Relaxed structures from a DFT study of P on Si's site in SiC (P63mc)

They can include metastable forms and reference structures, such as a clean host or a free molecule. Learned potentials proposed many of the starting structures, and made any amorphous part.

A periodic cell (C80PSi79, charge +1), relaxed in HSE06:
160
Lattice="-6.1455 10.6444 0 7.6819 -2.6611 -10.0561 -12.2911 -5.3222 0" pbc="T T T"
Si 7.682 -2.661 -10.055
Si -7.683 2.66 -10.055
C -6.145 -5.318 -8.163
C -3.074 -5.318 -8.163
C -7.678 -2.661 -8.163
C -4.61 -2.661 -8.179
C -1.541 -2.661 -8.163
C 1.534 -2.662 -8.173
C 4.608 -2.661 -8.173
C -9.219 0.001 -8.169
C -6.143 -0.002 -8.163
C -3.076 -0.003 -8.163
C -0.001 0 -8.17
C 3.072 0 -8.171
C -10.755 2.662 -8.169
C -7.681 2.662 -8.168
C -4.608 2.663 -8.174
C -1.539 2.661 -8.173
C 1.537 2.661 -8.169
C -6.144 5.324 -8.174
C -3.073 5.323 -8.173
C -0.003 5.323 -8.173
Si -6.139 -3.543 -7.556
Si -3.082 -3.543 -7.556
Si -4.61 -0.896 -7.556
Si -4.61 -6.212 -7.542
Si -0.001 -3.549 -7.544
Si -7.686 -0.885 -7.542
Si -1.535 -0.885 -7.541
Si 1.535 -0.887 -7.543
Si 4.607 -0.886 -7.544
Si -9.219 1.775 -7.541
Si -6.144 1.776 -7.544
Si -3.075 1.775 -7.544
Si 0 1.775 -7.543
Si 3.072 1.773 -7.543
Si -7.68 4.437 -7.544
Si -4.609 4.437 -7.543
Si -1.538 4.435 -7.543
Si 1.534 4.436 -7.543
Si -3.075 7.097 -7.543
Si -0.002 7.096 -7.542
C -7.677 -6.196 -5.652
C -9.204 -3.548 -5.651
C -10.757 -0.886 -5.651
C 1.537 -0.886 -5.651
C -12.295 1.774 -5.651
C -6.14 1.767 -5.651
C -3.082 1.762 -5.652
C 0.002 1.775 -5.651
C -7.687 4.446 -5.651
C -4.612 4.436 -5.652
C -1.542 4.432 -5.652
C -6.162 7.096 -5.651
C -3.077 7.1 -5.652
C -6.09 -3.515 -5.628
C -3.13 -3.515 -5.628
C -4.61 -0.951 -5.628
C -7.685 -0.885 -5.649
C -1.535 -0.885 -5.649
C -9.219 1.775 -5.65
C -10.756 4.433 -5.649
Si -9.218 -5.322 -5.026
Si -6.137 -5.333 -5.019
Si -10.751 -2.659 -5.028
P -4.61 -2.66 -5.026
Si -7.687 -2.646 -5.018
Si -1.532 -2.646 -5.018
Si -9.225 0.003 -5.027
Si -6.161 0 -5.019
Si -3.058 -0.002 -5.018
Si 0.006 0.004 -5.026
Si -10.757 2.655 -5.027
Si -7.684 2.661 -5.027
Si -4.609 2.663 -5.026
Si -1.537 2.658 -5.028
Si -9.228 5.31 -5.018
Si -6.145 5.323 -5.025
Si -3.074 5.324 -5.028
Si -0.004 5.32 -5.028
Si -4.613 7.986 -5.027
Si -1.537 7.986 -5.028
C -4.61 -2.661 -3.209
C -9.219 -5.323 -3.141
C -10.754 -2.662 -3.143
C -7.683 -2.662 -3.142
C -12.293 -0.001 -3.142
C -9.219 0 -3.142
C -6.146 0.002 -3.142
C -3.073 0.001 -3.142
C 0 0 -3.141
C -13.829 2.662 -3.143
C -10.756 2.66 -3.142
C -7.681 2.661 -3.143
C -4.609 2.661 -3.142
C -1.538 2.66 -3.143
C -12.293 5.321 -3.142
C -9.217 5.321 -3.142
C -6.145 5.322 -3.142
C -3.074 5.322 -3.143
C -7.681 7.982 -3.142
C -4.61 7.982 -3.142
Si -10.754 -4.435 -2.51
Si -7.686 -4.438 -2.51
Si -12.291 -1.775 -2.515
Si -9.223 -1.772 -2.511
Si -6.16 -1.766 -2.52
Si -3.058 -1.766 -2.519
Si -13.829 0.886 -2.515
Si -10.756 0.885 -2.514
Si -7.687 0.889 -2.51
Si -4.609 0.892 -2.51
Si -1.532 0.89 -2.51
Si -15.364 3.547 -2.511
Si -12.292 3.542 -2.511
Si -9.219 3.542 -2.51
Si -6.145 3.548 -2.511
Si -3.072 3.549 -2.512
Si -10.754 6.192 -2.52
Si -7.677 6.206 -2.51
Si -4.607 6.208 -2.511
Si -6.14 8.872 -2.51
C -10.754 -4.435 -0.619
C -12.29 -1.775 -0.623
C -9.217 -1.774 -0.621
C -6.139 -1.778 -0.635
C -13.827 0.888 -0.622
C -10.754 0.887 -0.622
C -7.683 0.886 -0.62
C -4.609 0.888 -0.623
C -1.537 0.887 -0.619
C -15.363 3.547 -0.619
C -12.29 3.549 -0.62
C -9.219 3.548 -0.62
C -6.146 3.548 -0.621
C -3.072 3.548 -0.62
C -13.828 6.209 -0.623
C -10.754 6.217 -0.634
C -7.68 6.208 -0.622
C -4.607 6.208 -0.619
C -9.224 8.867 -0.634
C -6.146 8.87 -0.621
Si -10.755 -2.661 0
Si -7.681 -2.663 -0.004
Si -12.292 0 -0.013
Si -9.22 -0.001 0
Si -6.145 0 -0.003
Si -3.075 0.001 -0.002
Si -13.827 2.661 0
Si -10.756 2.66 0
Si -7.681 2.661 0.001
Si -4.61 2.662 0
Si -1.537 2.662 0
Si -12.292 5.324 -0.004
Si -9.217 5.323 -0.002
Si -6.144 5.321 0.001
Si -3.072 5.322 0
Si -10.754 7.984 0
Si -7.682 7.982 -0.002
Si -4.609 7.983 0.001

A periodic cell (C80PSi79, charge +1), relaxed in DD-r2SCAN (15.1% exact exchange):
160
Lattice="-6.1389 10.6328 0 7.6736 -2.6582 -10.0475 -12.2777 -5.3164 0" pbc="T T T"
Si 7.674 -2.658 -10.046
Si 0 0 -10.047
Si -7.674 2.658 -10.046
Si 1.536 2.657 -10.046
Si 3.069 5.316 -10.046
C -6.138 -5.312 -8.157
C -3.071 -5.312 -8.156
C -7.67 -2.658 -8.156
C -4.605 -2.658 -8.172
C -1.54 -2.659 -8.157
C 1.532 -2.659 -8.166
C 4.603 -2.658 -8.166
C -9.208 0.001 -8.162
C -6.136 -0.002 -8.156
C -3.073 -0.003 -8.157
C -0.001 0 -8.163
C 3.069 0 -8.164
C -10.744 2.659 -8.162
C -7.673 2.659 -8.161
C -4.603 2.66 -8.167
C -1.537 2.658 -8.166
C 1.536 2.658 -8.163
C -6.138 5.318 -8.167
C -3.07 5.318 -8.167
C -0.002 5.317 -8.167
Si -4.605 -6.205 -7.535
Si -6.132 -3.539 -7.55
Si -3.079 -3.539 -7.55
Si -0.002 -3.545 -7.537
Si -7.677 -0.884 -7.535
Si -4.605 -0.895 -7.55
Si -1.533 -0.884 -7.535
Si 1.534 -0.886 -7.536
Si 4.602 -0.885 -7.538
Si -9.209 1.773 -7.535
Si -6.137 1.774 -7.538
Si -3.071 1.773 -7.538
Si 0 1.773 -7.536
Si 3.069 1.771 -7.536
Si -7.672 4.432 -7.538
Si -4.604 4.432 -7.537
Si -1.537 4.43 -7.536
Si 1.533 4.431 -7.536
Si -3.071 7.09 -7.537
Si -0.002 7.088 -7.536
C -7.668 -6.189 -5.647
C -9.194 -3.544 -5.646
C -6.085 -3.512 -5.624
C -3.125 -3.512 -5.624
C -10.745 -0.885 -5.646
C -7.676 -0.884 -5.644
C -4.605 -0.948 -5.624
C -1.533 -0.884 -5.644
C 1.535 -0.885 -5.646
C -12.282 1.772 -5.646
C -9.209 1.773 -5.645
C -6.133 1.765 -5.647
C -3.078 1.76 -5.647
C 0.003 1.773 -5.646
C -10.744 4.429 -5.644
C -7.679 4.441 -5.646
C -4.607 4.431 -5.647
C -1.54 4.427 -5.647
C -6.155 7.088 -5.646
C -3.074 7.092 -5.647
Si -9.208 -5.316 -5.021
Si -6.13 -5.328 -5.014
Si -10.74 -2.656 -5.024
P -4.605 -2.658 -5.021
Si -7.679 -2.643 -5.014
Si -1.53 -2.643 -5.013
Si -9.215 0.003 -5.022
Si -6.155 0 -5.014
Si -3.054 -0.002 -5.013
Si 0.006 0.004 -5.021
Si -10.746 2.652 -5.022
Si -7.676 2.658 -5.023
Si -4.604 2.66 -5.021
Si -1.535 2.655 -5.024
Si -9.218 5.304 -5.014
Si -6.139 5.317 -5.021
Si -3.071 5.318 -5.024
Si -0.004 5.314 -5.024
Si -4.608 7.977 -5.022
Si -1.535 7.977 -5.024
C -4.604 -2.658 -3.205
C -9.209 -5.317 -3.139
C -10.742 -2.659 -3.14
C -7.675 -2.659 -3.139
C -12.279 -0.001 -3.14
C -9.209 0 -3.14
C -6.139 0.002 -3.14
C -3.07 0.001 -3.139
C 0.001 0 -3.138
C -13.814 2.659 -3.14
C -10.744 2.657 -3.14
C -7.673 2.658 -3.14
C -4.604 2.659 -3.14
C -1.536 2.657 -3.141
C -12.279 5.315 -3.139
C -9.207 5.315 -3.139
C -6.139 5.316 -3.139
C -3.07 5.316 -3.14
C -7.673 7.974 -3.139
C -4.605 7.974 -3.139
Si -10.742 -4.43 -2.508
Si -7.678 -4.433 -2.508
Si -12.278 -1.773 -2.513
Si -9.213 -1.77 -2.508
Si -6.153 -1.764 -2.517
Si -3.054 -1.764 -2.517
Si -13.814 0.885 -2.513
Si -10.745 0.884 -2.511
Si -7.679 0.888 -2.508
Si -4.604 0.891 -2.508
Si -1.53 0.889 -2.507
Si -15.347 3.543 -2.509
Si -12.279 3.538 -2.509
Si -9.209 3.538 -2.508
Si -6.138 3.544 -2.509
Si -3.068 3.545 -2.51
Si -10.743 6.185 -2.517
Si -7.669 6.2 -2.508
Si -4.602 6.202 -2.509
Si -6.133 8.862 -2.507
C -10.742 -4.43 -0.618
C -12.277 -1.774 -0.622
C -9.207 -1.772 -0.62
C -6.132 -1.776 -0.634
C -13.812 0.887 -0.622
C -10.742 0.886 -0.622
C -7.674 0.885 -0.62
C -4.604 0.887 -0.622
C -1.535 0.886 -0.619
C -15.346 3.544 -0.618
C -12.277 3.545 -0.62
C -9.209 3.544 -0.62
C -6.139 3.544 -0.621
C -3.068 3.544 -0.62
C -13.813 6.202 -0.623
C -10.742 6.21 -0.634
C -7.672 6.201 -0.622
C -4.602 6.202 -0.619
C -9.214 8.857 -0.633
C -6.139 8.861 -0.62
Si -10.743 -2.658 0
Si -7.673 -2.66 -0.003
Si -12.278 -0.001 -0.013
Si -9.21 -0.001 0
Si -6.138 0.001 -0.002
Si -3.071 0.001 -0.002
Si -13.812 2.658 0
Si -10.744 2.657 0
Si -4.605 2.659 0
Si -1.535 2.659 0
Si -12.279 5.318 -0.003
Si -9.207 5.317 -0.002
Si -3.068 5.316 0
Si -10.743 7.975 0
Si -7.674 7.973 -0.002

A periodic cell (C80PSi79, charge +1), relaxed in r2SCAN:
160
Lattice="-6.1557 10.662 0 7.6947 -2.6655 -10.0772 -12.3115 -5.331 0" pbc="T T T"
Si 0 0 -10.076
Si -7.695 2.665 -10.076
Si 1.541 2.664 -10.076
Si 3.078 5.33 -10.076
Si 1.539 7.996 -10.075
C -6.155 -5.327 -8.181
C -3.079 -5.327 -8.181
C -7.691 -2.666 -8.181
C -4.617 -2.665 -8.197
C -1.544 -2.666 -8.181
C 1.536 -2.667 -8.19
C 4.616 -2.665 -8.19
C -9.234 0.001 -8.187
C -6.153 -0.002 -8.181
C -3.081 -0.003 -8.181
C -0.001 0 -8.187
C 3.077 0 -8.188
C -10.773 2.666 -8.186
C -7.694 2.667 -8.186
C -4.615 2.667 -8.191
C -1.541 2.665 -8.19
C 1.54 2.666 -8.187
C -6.155 5.333 -8.191
C -3.078 5.332 -8.191
C -0.002 5.332 -8.191
Si -4.618 -6.222 -7.557
Si -0.002 -3.555 -7.56
Si -6.149 -3.549 -7.572
Si -3.087 -3.549 -7.573
Si -7.698 -0.886 -7.557
Si -4.618 -0.898 -7.573
Si -1.537 -0.887 -7.557
Si 1.538 -0.889 -7.559
Si 4.615 -0.887 -7.56
Si -9.234 1.778 -7.557
Si -6.154 1.779 -7.56
Si -3.08 1.778 -7.56
Si 0 1.778 -7.559
Si 3.078 1.776 -7.558
Si -7.693 4.444 -7.56
Si -4.617 4.444 -7.559
Si -1.541 4.442 -7.559
Si 1.537 4.443 -7.558
Si -3.08 7.109 -7.559
Si -0.002 7.108 -7.558
C -7.689 -6.206 -5.663
C -9.22 -3.554 -5.662
C -10.775 -0.888 -5.663
C -7.698 -0.886 -5.661
C -1.537 -0.886 -5.661
C 1.54 -0.887 -5.663
C -12.315 1.777 -5.663
C -9.235 1.778 -5.662
C -6.15 1.77 -5.663
C -3.087 1.765 -5.664
C 0.003 1.778 -5.663
C -10.774 4.441 -5.661
C -4.62 4.443 -5.664
C -1.544 4.439 -5.664
C -7.7 4.453 -5.663
C -6.171 7.108 -5.663
C -3.082 7.112 -5.664
C -6.103 -3.522 -5.641
C -3.132 -3.523 -5.641
C -4.618 -0.95 -5.641
Si -9.233 -5.33 -5.036
Si -6.147 -5.343 -5.028
Si -10.769 -2.663 -5.038
Si -7.701 -2.65 -5.028
P -4.617 -2.665 -5.036
Si -1.533 -2.65 -5.028
Si -9.24 0.003 -5.037
Si -6.172 0 -5.028
Si -3.062 -0.001 -5.028
Si 0.006 0.004 -5.036
Si -10.775 2.659 -5.037
Si -7.697 2.665 -5.037
Si -4.617 2.667 -5.036
Si -1.539 2.663 -5.038
Si -9.243 5.318 -5.028
Si -6.156 5.332 -5.036
Si -3.079 5.332 -5.038
Si -0.004 5.329 -5.039
Si -4.62 7.999 -5.037
Si -1.539 7.999 -5.038
C -4.617 -2.666 -3.213
C -1.54 2.664 -3.15
C -9.234 -5.332 -3.148
C -10.772 -2.666 -3.15
C -7.696 -2.666 -3.149
C -12.313 -0.001 -3.15
C -9.235 0 -3.149
C -6.156 0.002 -3.149
C -3.078 0.001 -3.148
C 0.001 0 -3.148
C -13.852 2.666 -3.15
C -10.774 2.664 -3.149
C -7.694 2.666 -3.149
C -4.617 2.666 -3.149
C -12.313 5.33 -3.149
C -9.233 5.33 -3.149
C -6.156 5.331 -3.149
C -3.079 5.331 -3.15
C -7.694 7.996 -3.148
C -4.618 7.996 -3.149
Si -10.772 -4.442 -2.516
Si -7.699 -4.446 -2.516
Si -12.312 -1.778 -2.52
Si -9.239 -1.775 -2.516
Si -6.171 -1.769 -2.524
Si -3.062 -1.769 -2.524
Si -13.852 0.888 -2.52
Si -10.774 0.887 -2.519
Si -7.7 0.891 -2.515
Si -4.616 0.893 -2.515
Si -1.534 0.892 -2.515
Si -12.313 3.547 -2.516
Si -9.234 3.548 -2.515
Si -15.389 3.553 -2.516
Si -6.155 3.554 -2.516
Si -3.077 3.555 -2.518
Si -10.772 6.202 -2.524
Si -7.69 6.217 -2.515
Si -4.615 6.219 -2.516
Si -6.15 8.887 -2.515
C -10.772 -4.442 -0.62
C -12.311 -1.778 -0.624
C -9.233 -1.777 -0.622
C -6.149 -1.78 -0.636
C -13.85 0.889 -0.624
C -10.772 0.888 -0.624
C -7.695 0.887 -0.622
C -4.617 0.889 -0.624
C -1.539 0.889 -0.621
C -15.388 3.553 -0.62
C -12.311 3.554 -0.622
C -9.234 3.553 -0.622
C -6.156 3.554 -0.623
C -3.077 3.554 -0.622
C -13.851 6.219 -0.624
C -10.772 6.226 -0.636
C -7.693 6.218 -0.624
C -4.615 6.219 -0.621
C -9.239 8.882 -0.635
C -6.156 8.885 -0.622
Si -10.773 -2.665 0
Si -7.694 -2.667 -0.003
Si -12.312 -0.001 -0.013
Si -9.235 -0.001 0
Si -6.155 0.001 -0.002
Si -3.08 0.001 -0.002
Si -13.85 2.665 0
Si -10.774 2.664 0
Si -4.617 2.667 0
Si -1.539 2.667 0
Si -12.313 5.332 -0.003
Si -9.232 5.331 -0.002
Si -3.077 5.331 0
Si -10.772 7.997 0
Si -7.694 7.995 -0.002
